Relaxed structures from a DFT study of the etch step ClF3(g) → ClF (near the surface, with no covalent bond to it) + F (on 1 Hf and 1 O) + F (on 2 Hf) (ClF3 breaking its Cl-F bond) on bare monoclinic HfO2(001)

They can include metastable forms and reference structures, such as a clean host or a free molecule. Learned potentials proposed many of the starting structures, and made any amorphous part.

A slab (ClF3Hf32O64), relaxed in r2SCAN+rVV10 with the first 24 atoms held:
100
Lattice="10.179 0 0 0 10.3684 0 0 0 25" pbc="T T F"
O 4.043 3.686 6
O 9.132 3.686 6
O 4.043 8.87 6
O 9.132 8.87 6
O 1.29 1.035 6.263
O 6.38 1.035 6.263
O 1.29 6.219 6.263
O 6.38 6.219 6.263
Hf 2.806 4.949 6.895
Hf 7.896 4.949 6.895
Hf 2.806 10.133 6.895
Hf 7.896 10.133 6.895
Hf 0.106 2.399 7.099
Hf 5.196 2.399 7.099
Hf 0.106 7.583 7.099
Hf 5.196 7.583 7.099
O 1.55 3.67 7.667
O 6.64 3.67 7.667
O 1.55 8.854 7.667
O 6.64 8.854 7.667
O 3.633 1.3 7.998
O 8.723 1.3 7.998
O 3.633 6.484 7.998
O 8.723 6.484 7.998
O 3.933 3.968 8.564
O 9.017 3.964 8.59
O 3.928 9.143 8.585
O 9.012 9.16 8.601
O 0.871 1.592 8.992
O 5.967 1.589 8.971
O 0.874 6.775 8.998
O 5.968 6.778 8.985
Hf 2.485 2.794 9.452
Hf 7.561 2.798 9.466
Hf 2.466 7.995 9.468
Hf 7.556 7.992 9.475
Hf 4.764 0.219 9.811
Hf 9.822 0.247 9.831
Hf 4.743 5.414 9.81
Hf 9.843 5.403 9.83
O 1.213 4.126 10.314
O 6.327 4.173 10.288
O 6.318 9.327 10.317
O 1.214 9.359 10.297
O 3.212 1.292 10.699
O 8.268 1.29 10.706
O 3.178 6.484 10.725
O 8.28 6.485 10.742
O 3.617 3.847 11.109
O 8.701 3.847 11.189
O 3.562 9.014 11.181
O 8.672 9.021 11.215
O 5.603 1.022 11.603
O 0.469 1.038 11.705
O 0.436 6.156 11.686
O 5.534 6.194 11.66
Hf 2.069 4.914 12.096
Hf 7.153 4.959 12.089
Hf 2.031 10.102 12.088
Hf 7.16 10.159 12.122
Hf 4.42 2.425 12.407
Hf 9.475 2.474 12.533
Hf 4.265 7.528 12.487
Hf 9.389 7.537 12.489
O 5.996 3.576 12.926
O 0.761 8.776 12.939
O 5.746 8.926 12.987
O 0.869 3.649 13.098
O 2.891 1.253 13.279
O 8.043 1.26 13.321
O 2.758 6.383 13.353
O 7.792 6.498 13.377
O 3.31 3.846 13.688
O 8.267 3.987 13.853
O 3.088 9.061 13.861
O 8.158 9.12 13.892
O 5.289 1.562 14.25
O 5.092 6.753 14.306
O 10.178 6.717 14.372
O 0.157 1.7 14.48
Hf 1.986 2.495 14.682
Hf 6.539 8.058 14.789
Hf 4.15 0.104 14.923
Hf 6.72 2.889 14.896
Hf 1.5 7.996 14.852
Hf 9.04 0.275 15.015
Hf 3.804 5.388 15.064
Hf 8.682 5.631 15.114
O 5.367 4.187 15.589
O 0.325 9.363 15.676
O 5.482 9.34 15.812
O 2.862 1.189 15.896
O 7.731 1.385 15.925
O 2.688 6.824 15.937
F 2.282 4.029 15.995
O 7.595 6.923 16.014
F 7.961 4.07 16.36
O 0.01 5.301 16.711
Cl 9.873 4.21 17.734
F 0.986 4.276 18.735

A slab (ClF3Hf32O64), relaxed in r2SCAN+rVV10 with the first 24 atoms held:
100
Lattice="10.179 0 0 0 10.3684 0 0 0 27.5" pbc="T T F"
O 4.043 3.686 6
O 9.132 3.686 6
O 4.043 8.87 6
O 9.132 8.87 6
O 1.29 1.035 6.263
O 6.38 1.035 6.263
O 1.29 6.219 6.263
O 6.38 6.219 6.263
Hf 2.806 4.949 6.895
Hf 7.896 4.949 6.895
Hf 2.806 10.133 6.895
Hf 7.896 10.133 6.895
Hf 0.106 2.399 7.099
Hf 5.196 2.399 7.099
Hf 0.106 7.583 7.099
Hf 5.196 7.583 7.099
O 1.55 3.67 7.667
O 6.64 3.67 7.667
O 1.55 8.854 7.667
O 6.64 8.854 7.667
O 3.633 1.3 7.998
O 8.723 1.3 7.998
O 3.633 6.484 7.998
O 8.723 6.484 7.998
O 3.926 3.965 8.594
O 9.013 3.965 8.594
O 3.923 9.146 8.581
O 9.009 9.151 8.598
O 0.882 1.584 8.98
O 5.976 1.572 8.979
O 0.884 6.772 8.967
O 5.98 6.759 8.962
Hf 2.464 2.81 9.473
Hf 7.55 2.807 9.467
Hf 2.457 8.004 9.472
Hf 7.564 7.974 9.474
Hf 4.747 0.22 9.818
Hf 9.833 0.237 9.826
Hf 4.756 5.424 9.807
Hf 9.841 5.426 9.809
O 1.213 4.15 10.311
O 6.3 4.152 10.31
O 1.198 9.335 10.333
O 6.268 9.27 10.358
O 3.192 1.295 10.728
O 8.263 1.304 10.725
O 3.223 6.499 10.697
O 8.312 6.488 10.694
O 3.573 3.826 11.203
O 8.649 3.845 11.2
O 3.582 9.047 11.157
O 8.673 9.044 11.202
O 5.539 1.002 11.639
O 0.459 1.054 11.639
O 5.626 6.25 11.626
O 0.537 6.259 11.607
Hf 7.112 4.913 12.116
Hf 2.057 4.954 12.1
Hf 7.11 10.107 12.12
Hf 2.076 10.189 12.122
Hf 4.343 7.597 12.437
Hf 4.271 2.328 12.503
Hf 9.356 2.359 12.472
Hf 9.536 7.627 12.475
O 5.843 3.581 12.975
O 0.652 3.764 13.01
O 0.837 8.92 13.054
O 5.754 9.017 13.197
O 7.904 1.173 13.325
O 2.985 6.366 13.261
O 8.059 6.386 13.278
O 2.674 1.353 13.356
O 3.253 9.013 13.769
O 8.183 3.832 13.913
O 3.108 3.905 13.87
O 8.286 8.981 13.852
O 5.179 1.4 14.288
O 0.048 1.544 14.294
O 5.325 6.693 14.266
O 0.267 6.805 14.289
Hf 1.561 2.792 14.717
Hf 7.035 7.588 14.807
Hf 6.567 2.789 14.866
Hf 9.329 5.272 14.886
Hf 8.953 0.232 15.037
Hf 3.951 5.452 14.983
Hf 1.642 8.209 14.963
Hf 4.688 9.954 14.979
O 0.507 4.129 15.719
O 5.383 4.142 15.686
O 0.229 9.393 15.75
O 6.166 9.031 15.843
O 7.749 1.527 15.926
O 8.053 6.33 15.935
O 2.74 6.712 15.867
F 3.064 9.5 16.15
F 2.54 2.155 16.297
O 4.915 0.965 16.824
Cl 3.934 1.119 17.96
F 4.582 0.276 19.238
